Relaxed structures from a DFT study of SiMe3(NMe2) adsorbed on Si0.5Ge0.5(100), with OH on each dimer's Si and H on its Ge, on alternate sides of the row

They can include metastable forms and reference structures, such as a clean host or a free molecule. Learned potentials proposed many of the starting structures, and made any amorphous part.

A slab (C5Ge28H39NO4Si29), relaxed in r2SCAN+rVV10 with the first 32 atoms held:
106
Lattice="11.0667 0 0 0 11.0667 0 0 0 32" pbc="T T F"
H 3.598 0.842 5.015
H 9.121 0.841 5.006
H 4.704 1.916 5.021
H 10.257 1.954 5.036
H 0.807 3.582 5.037
H 6.372 3.599 5.017
H 1.93 4.685 5.029
H 7.483 4.721 5.046
H 9.133 6.326 5.044
H 3.584 6.371 5
H 4.724 7.489 5.036
H 10.237 7.505 5.044
H 0.831 9.102 5.049
H 6.342 9.119 5.042
H 1.928 10.234 5.017
H 7.467 10.225 5.018
Ge 2.767 0 5.959
Ge 8.3 0 5.959
Si 0 2.767 5.959
Ge 5.533 2.767 5.959
Ge 2.767 5.533 5.959
Si 8.3 5.533 5.959
Si 0 8.3 5.959
Si 5.533 8.3 5.959
Si 1.383 1.383 7.343
Ge 6.917 1.383 7.343
Si 4.15 4.15 7.343
Ge 9.683 4.15 7.343
Si 1.383 6.917 7.343
Si 6.917 6.917 7.343
Ge 4.15 9.683 7.343
Ge 9.683 9.683 7.343
Si 2.722 2.811 8.672
Si 0.046 5.519 8.704
Ge 5.534 5.531 8.719
Ge 2.755 8.276 8.743
Si 8.259 8.305 8.689
Si 5.549 11.05 8.715
Ge 0.001 0.039 8.761
Ge 8.333 2.738 8.787
Ge 4.117 1.393 9.982
Ge 9.662 6.906 9.996
Si 1.366 4.135 10.13
Si 6.932 4.161 10.06
Si 1.396 9.693 10.063
Si 9.717 1.392 10.223
Ge 4.165 6.916 10.218
Ge 6.909 9.67 10.166
Si 2.772 11.06 11.35
Ge 5.532 2.78 11.375
Si 8.272 5.543 11.359
Ge 11.056 8.321 11.388
Si 0.033 2.767 11.562
Ge 2.726 5.497 11.614
Si 5.545 8.301 11.63
Ge 8.344 11.059 11.636
Si 1.452 1.296 12.805
Ge 9.639 4.236 12.834
Si 4.092 9.77 12.816
Ge 6.834 1.435 12.934
Si 6.982 6.839 12.853
Si 9.768 9.607 12.933
Ge 4.219 4.092 12.958
Ge 1.284 6.966 12.954
Si 5.004 0.435 14.109
Ge 3.261 2.17 14.13
Si 6.071 5.068 14.142
Ge 8.802 7.766 14.129
Ge 2.269 8.892 14.093
Si 0.498 10.612 14.076
Ge 7.791 3.323 14.153
Si 10.524 6.004 14.173
H 2.721 8.589 15.533
O 0.069 0.004 15.619
H 2.823 2.496 15.577
H 8.195 2.978 15.599
H 8.357 8.146 15.554
O 5.373 10.952 15.634
O 5.763 5.435 15.732
O 10.84 5.416 15.659
H 4.962 5.935 15.917
H 0.6 0.711 15.998
H 5.981 0.43 16.14
H 2.506 5.755 16.345
H 10.957 6.026 16.462
H 10.555 8.599 16.911
H 1.225 8.406 17.149
C 2.838 6.061 17.342
H 3.252 7.069 17.282
C 0.251 8.241 17.609
H 3.637 5.384 17.659
H 0.467 3.799 17.798
H 9.027 6.991 17.849
N 0.052 6.819 17.894
C 9.807 6.592 18.503
H 0.185 8.859 18.516
H 9.625 5.524 18.623
Si 1.428 5.935 18.561
C 0.911 4.154 18.732
H 1.787 3.536 18.944
H 0.195 3.992 19.539
H 9.712 7.081 19.482
H 2.246 7.696 20.114
C 1.941 6.651 20.211
H 2.787 6.1 20.629
H 1.127 6.606 20.938

A slab (C5Ge28H39NO4Si29), relaxed in r2SCAN+rVV10 with the first 32 atoms held:
106
Lattice="11.0667 0 0 0 11.0667 0 0 0 32" pbc="T T F"
H 3.598 0.842 5.015
H 9.121 0.841 5.006
H 4.704 1.916 5.021
H 10.257 1.954 5.036
H 0.807 3.582 5.037
H 6.372 3.599 5.017
H 1.93 4.685 5.029
H 7.483 4.721 5.046
H 9.133 6.326 5.044
H 3.584 6.371 5
H 4.724 7.489 5.036
H 10.237 7.505 5.044
H 0.831 9.102 5.049
H 6.342 9.119 5.042
H 1.928 10.234 5.017
H 7.467 10.225 5.018
Ge 2.767 0 5.959
Ge 8.3 0 5.959
Si 0 2.767 5.959
Ge 5.533 2.767 5.959
Ge 2.767 5.533 5.959
Si 8.3 5.533 5.959
Si 0 8.3 5.959
Si 5.533 8.3 5.959
Si 1.383 1.383 7.343
Ge 6.917 1.383 7.343
Si 4.15 4.15 7.343
Ge 9.683 4.15 7.343
Si 1.383 6.917 7.343
Si 6.917 6.917 7.343
Ge 4.15 9.683 7.343
Ge 9.683 9.683 7.343
Si 2.723 2.81 8.672
Si 0.046 5.518 8.705
Ge 5.535 5.53 8.719
Ge 2.755 8.275 8.743
Si 8.259 8.305 8.689
Si 5.549 11.049 8.715
Ge 0.002 0.038 8.761
Ge 8.333 2.737 8.787
Ge 4.117 1.391 9.984
Ge 9.663 6.906 9.995
Si 1.367 4.133 10.13
Si 6.932 4.16 10.06
Si 1.396 9.692 10.064
Si 9.718 1.391 10.223
Ge 4.166 6.915 10.218
Ge 6.909 9.669 10.167
Ge 5.532 2.779 11.375
Si 8.273 5.543 11.358
Ge 11.056 8.319 11.388
Si 2.772 11.058 11.352
Si 0.034 2.765 11.562
Ge 2.727 5.495 11.613
Si 5.546 8.3 11.631
Ge 8.345 11.056 11.636
Si 1.451 1.293 12.808
Ge 9.639 4.234 12.831
Si 4.091 9.767 12.819
Ge 6.835 1.433 12.933
Si 6.984 6.839 12.853
Si 9.768 9.605 12.934
Ge 4.22 4.091 12.96
Ge 1.285 6.964 12.953
Si 5.005 0.432 14.109
Ge 3.262 2.168 14.131
Si 6.074 5.067 14.141
Ge 8.805 7.762 14.131
Ge 2.269 8.887 14.097
Si 0.498 10.607 14.078
Ge 7.793 3.321 14.151
Si 10.527 6 14.171
H 2.717 8.579 15.538
H 2.824 2.493 15.578
H 8.196 2.977 15.598
H 8.362 8.141 15.557
O 5.375 10.949 15.634
O 0.064 11.06 15.622
O 5.77 5.436 15.732
O 10.847 5.403 15.651
H 4.976 5.947 15.917
H 0.588 0.704 16.005
H 5.992 0.421 16.135
H 2.538 5.76 16.344
H 10.97 5.998 16.466
H 10.577 8.558 16.991
H 1.247 8.349 17.209
H 3.268 7.035 17.345
C 2.86 6.022 17.356
H 3.662 5.337 17.648
H 0.48 3.738 17.676
C 0.276 8.175 17.673
N 0.07 6.746 17.915
H 9.045 6.921 17.873
C 9.825 6.505 18.517
C 0.923 4.042 18.628
H 9.642 5.435 18.611
Si 1.44 5.831 18.554
H 0.221 8.764 18.599
H 1.798 3.413 18.809
H 0.204 3.84 19.424
H 9.73 6.971 19.508
C 1.934 6.459 20.244
H 2.241 7.507 20.207
H 2.774 5.886 20.643
H 1.111 6.377 20.958

A slab (C5Ge28H39NO4Si29), relaxed in r2SCAN+rVV10 with the first 32 atoms held:
106
Lattice="11.0667 0 0 0 11.0667 0 0 0 32" pbc="T T F"
H 3.598 0.842 5.015
H 9.121 0.841 5.006
H 4.704 1.916 5.021
H 10.257 1.954 5.036
H 0.807 3.582 5.037
H 6.372 3.599 5.017
H 1.93 4.685 5.029
H 7.483 4.721 5.046
H 9.133 6.326 5.044
H 3.584 6.371 5
H 4.724 7.489 5.036
H 10.237 7.505 5.044
H 0.831 9.102 5.049
H 6.342 9.119 5.042
H 1.928 10.234 5.017
H 7.467 10.225 5.018
Ge 2.767 0 5.959
Ge 8.3 0 5.959
Si 0 2.767 5.959
Ge 5.533 2.767 5.959
Ge 2.767 5.533 5.959
Si 8.3 5.533 5.959
Si 0 8.3 5.959
Si 5.533 8.3 5.959
Si 1.383 1.383 7.343
Ge 6.917 1.383 7.343
Si 4.15 4.15 7.343
Ge 9.683 4.15 7.343
Si 1.383 6.917 7.343
Si 6.917 6.917 7.343
Ge 4.15 9.683 7.343
Ge 9.683 9.683 7.343
Si 2.725 2.808 8.674
Si 0.049 5.515 8.704
Ge 5.539 5.526 8.721
Ge 2.755 8.275 8.742
Si 8.257 8.307 8.686
Si 5.546 11.051 8.717
Ge 11.064 0.043 8.758
Ge 8.334 2.739 8.788
Ge 4.117 1.391 9.993
Ge 9.663 6.906 9.986
Si 1.369 4.129 10.132
Si 6.934 4.155 10.068
Si 1.395 9.699 10.054
Si 9.718 1.396 10.226
Ge 4.166 6.91 10.214
Ge 6.908 9.671 10.166
Ge 5.539 2.771 11.389
Si 8.28 5.546 11.357
Ge 11.053 8.326 11.37
Si 2.759 11.06 11.354
Si 0.043 2.76 11.572
Ge 2.737 5.484 11.613
Si 5.538 8.302 11.623
Ge 8.34 11.065 11.636
Si 1.452 1.289 12.832
Ge 9.643 4.234 12.837
Si 6.985 6.846 12.842
Si 4.085 9.768 12.809
Ge 1.293 6.976 12.923
Si 9.775 9.617 12.918
Ge 6.823 1.412 12.958
Ge 4.224 4.08 12.973
Si 4.992 0.402 14.145
Ge 3.267 2.16 14.149
Ge 7.789 3.32 14.138
Si 6.08 5.077 14.135
Si 10.531 6.032 14.133
Ge 8.802 7.781 14.115
Ge 2.278 8.873 14.106
Si 0.515 10.582 14.096
H 2.823 2.51 15.583
H 8.246 3.017 15.576
H 8.379 8.145 15.552
H 2.681 8.529 15.555
O 5.329 10.851 15.616
O 5.787 5.476 15.725
O 10.88 5.49 15.664
O 0.215 10.944 15.689
H 10.447 0.311 15.89
H 5.425 6.353 15.881
H 0.28 6.105 16.235
H 8.073 0.132 16.3
H 5.454 0.377 16.43
H 5.07 2.944 17.003
H 6.804 2.737 17.248
C 8.403 0.387 17.312
H 8.813 1.4 17.306
H 6.032 9.174 17.615
H 9.204 10.765 17.596
C 5.825 2.549 17.689
N 5.62 1.114 17.897
H 3.528 1.291 17.854
Si 6.99 0.188 18.517
C 4.306 0.858 18.489
H 5.752 3.117 18.626
C 6.471 9.466 18.572
H 4.123 10.853 18.556
H 7.344 8.832 18.746
H 5.75 9.255 19.364
H 4.208 1.299 19.491
C 7.498 0.797 20.209
H 7.807 1.845 20.18
H 8.341 0.218 20.596
H 6.681 0.709 20.929

A slab (C5Ge28H39NO4Si29), relaxed in r2SCAN+rVV10 with the first 32 atoms held:
106
Lattice="11.0667 0 0 0 11.0667 0 0 0 32" pbc="T T F"
H 3.598 0.842 5.015
H 9.121 0.841 5.006
H 4.704 1.916 5.021
H 10.257 1.954 5.036
H 0.807 3.582 5.037
H 6.372 3.599 5.017
H 1.93 4.685 5.029
H 7.483 4.721 5.046
H 9.133 6.326 5.044
H 3.584 6.371 5
H 4.724 7.489 5.036
H 10.237 7.505 5.044
H 0.831 9.102 5.049
H 6.342 9.119 5.042
H 1.928 10.234 5.017
H 7.467 10.225 5.018
Ge 2.767 0 5.959
Ge 8.3 0 5.959
Si 0 2.767 5.959
Ge 5.533 2.767 5.959
Ge 2.767 5.533 5.959
Si 8.3 5.533 5.959
Si 0 8.3 5.959
Si 5.533 8.3 5.959
Si 1.383 1.383 7.343
Ge 6.917 1.383 7.343
Si 4.15 4.15 7.343
Ge 9.683 4.15 7.343
Si 1.383 6.917 7.343
Si 6.917 6.917 7.343
Ge 4.15 9.683 7.343
Ge 9.683 9.683 7.343
Si 2.722 2.812 8.674
Si 0.048 5.519 8.704
Ge 5.532 5.531 8.718
Ge 2.753 8.275 8.742
Si 8.26 8.305 8.689
Si 5.547 11.052 8.715
Ge 0.004 0.035 8.762
Ge 8.334 2.737 8.785
Ge 4.115 1.393 9.987
Ge 9.669 6.909 9.995
Si 1.368 4.137 10.133
Si 6.933 4.16 10.054
Si 1.395 9.687 10.07
Si 9.722 1.394 10.22
Ge 4.159 6.913 10.218
Ge 6.907 9.671 10.163
Si 8.279 5.541 11.347
Ge 5.535 2.783 11.373
Ge 11.059 8.313 11.405
Si 2.77 11.056 11.354
Si 0.035 2.77 11.563
Ge 2.721 5.501 11.627
Si 5.538 8.303 11.621
Ge 8.348 11.06 11.626
Si 1.45 1.295 12.806
Ge 9.641 4.243 12.831
Si 6.987 6.846 12.823
Si 4.087 9.762 12.821
Ge 6.845 1.436 12.923
Si 9.767 9.618 12.932
Ge 4.22 4.09 12.96
Ge 1.287 6.967 12.99
Si 5.023 0.424 14.093
Ge 3.281 2.152 14.111
Ge 7.785 3.333 14.14
Si 6.064 5.092 14.114
Ge 8.794 7.774 14.114
Ge 2.264 8.906 14.118
Si 0.489 10.624 14.089
Si 10.506 6.012 14.192
H 8.334 8.133 15.543
O 0.039 0.018 15.621
H 2.869 2.455 15.564
H 8.189 2.989 15.589
H 2.707 8.615 15.564
O 5.396 10.953 15.622
O 10.686 5.452 15.703
O 5.626 5.556 15.653
H 0.533 0.743 16.017
H 6.177 6.238 16.047
H 6.039 0.413 16.105
H 2.887 6.221 16.172
H 0.367 5.637 16.38
H 2.814 4.512 16.6
H 0.261 3.046 16.699
C 2.731 5.524 16.999
H 1.458 7.812 17.277
H 1.752 2.465 17.478
N 1.407 5.735 17.593
C 0.753 2.868 17.66
H 3.543 5.68 17.72
C 1.272 7.106 18.09
H 0.181 2.112 18.205
H 9.542 5.178 18.288
H 0.261 7.277 18.459
Si 0.801 4.45 18.65
H 1.985 7.329 18.896
C 10.142 4.925 19.166
H 9.66 4.082 19.668
H 2.935 3.986 19.839
H 10.121 5.77 19.856
C 1.918 4.254 20.137
H 1.973 5.175 20.722
H 1.552 3.466 20.799

A slab (C5Ge28H39NO4Si29), relaxed in r2SCAN+rVV10 with the first 32 atoms held:
106
Lattice="11.0667 0 0 0 11.0667 0 0 0 32" pbc="T T F"
H 3.598 0.842 5.015
H 9.121 0.841 5.006
H 4.704 1.916 5.021
H 10.257 1.954 5.036
H 0.807 3.582 5.037
H 6.372 3.599 5.017
H 1.93 4.685 5.029
H 7.483 4.721 5.046
H 9.133 6.326 5.044
H 3.584 6.371 5
H 4.724 7.489 5.036
H 10.237 7.505 5.044
H 0.831 9.102 5.049
H 6.342 9.119 5.042
H 1.928 10.234 5.017
H 7.467 10.225 5.018
Ge 2.767 0 5.959
Ge 8.3 0 5.959
Si 0 2.767 5.959
Ge 5.533 2.767 5.959
Ge 2.767 5.533 5.959
Si 8.3 5.533 5.959
Si 0 8.3 5.959
Si 5.533 8.3 5.959
Si 1.383 1.383 7.343
Ge 6.917 1.383 7.343
Si 4.15 4.15 7.343
Ge 9.683 4.15 7.343
Si 1.383 6.917 7.343
Si 6.917 6.917 7.343
Ge 4.15 9.683 7.343
Ge 9.683 9.683 7.343
Si 2.723 2.808 8.676
Si 0.047 5.518 8.704
Ge 5.538 5.529 8.72
Ge 2.755 8.273 8.739
Si 8.257 8.305 8.69
Si 5.546 11.052 8.715
Ge 0.001 0.041 8.76
Ge 8.334 2.738 8.785
Ge 4.117 1.389 9.992
Ge 9.662 6.904 9.994
Si 1.364 4.133 10.132
Si 6.937 4.158 10.062
Si 1.397 9.692 10.055
Si 9.717 1.397 10.223
Ge 4.163 6.912 10.215
Ge 6.904 9.672 10.166
Ge 5.535 2.781 11.379
Si 8.284 5.535 11.363
Ge 11.05 8.329 11.379
Si 2.77 11.045 11.352
Ge 8.339 0 11.631
Si 0.035 2.765 11.57
Ge 2.727 5.492 11.615
Si 5.535 8.301 11.626
Si 1.451 1.283 12.798
Si 6.979 6.838 12.83
Si 4.081 9.753 12.832
Ge 6.831 1.432 12.938
Ge 9.635 4.224 12.863
Ge 1.29 6.983 12.936
Si 9.764 9.62 12.921
Ge 4.211 4.08 12.962
Si 5 0.426 14.105
Ge 3.254 2.156 14.12
Si 6.047 5.09 14.126
Si 10.52 6.042 14.137
Ge 8.788 7.78 14.106
Ge 2.255 8.888 14.127
Si 0.487 10.614 14.083
Ge 7.766 3.327 14.165
H 8.36 8.129 15.546
O 0.018 0.009 15.607
H 2.814 2.456 15.564
H 8.17 2.984 15.612
H 2.655 8.539 15.573
O 5.366 10.925 15.622
O 10.838 5.535 15.684
O 5.604 5.556 15.661
H 6.132 6.259 16.05
H 0.611 0.609 16.07
H 2.367 4.687 16.222
H 0.373 6.074 16.204
H 5.689 0.508 16.254
H 0.504 3.007 16.504
H 2.869 0.2 16.809
H 5.124 2.563 16.818
C 2.632 4.515 17.277
H 3.709 4.656 17.358
C 0.817 2.958 17.558
N 2.238 3.191 17.699
C 2.814 0.318 17.895
C 5.05 2.429 17.902
H 2.139 5.296 17.877
H 0.538 1.982 17.96
H 0.224 3.713 18.092
H 1.811 0.036 18.224
H 5.72 1.619 18.21
H 3.503 10.65 18.322
Si 3.296 2.044 18.441
H 5.437 3.343 18.358
C 3.219 2.092 20.312
H 2.207 1.881 20.667
H 3.504 3.075 20.695
H 3.886 1.352 20.763
